Relaxed crystal structures

La2SbO2 (I4/mmm), relaxed in r2SCAN+rVV10:
{"group": "I4/mmm", "cell": {"a": 4.037, "c": 13.96}, "sites": [["Sb", "2a", 0, 0, 0], ["O", "4d", 0, 0.5, 0.25], ["La", "4e", 0, 0, 0.3379]]}

CsCo2Sb2 (I4/mmm), no spin, relaxed in r2SCAN+rVV10:
{"group": "I4/mmm", "cell": {"a": 3.934, "c": 16.184}, "sites": [["Cs", "2a", 0, 0, 0], ["Co", "4d", 0, 0.5, 0.25], ["Sb", "4e", 0, 0, 0.3411]]}

CsPt2Sb2 (I4/mmm), relaxed in r2SCAN+rVV10:
{"group": "I4/mmm", "cell": {"a": 4.602, "c": 13.762}, "sites": [["Cs", "2a", 0, 0, 0], ["Pt", "4d", 0, 0.5, 0.25], ["Sb", "4e", 0, 0, 0.3426]]}

SrNi2Sb2 (I4/mmm), relaxed in r2SCAN+rVV10:
{"group": "I4/mmm", "cell": {"a": 4.413, "c": 10.758}, "sites": [["Sr", "2a", 0, 0, 0], ["Ni", "4d", 0, 0.5, 0.25], ["Sb", "4e", 0, 0, 0.3597]]}
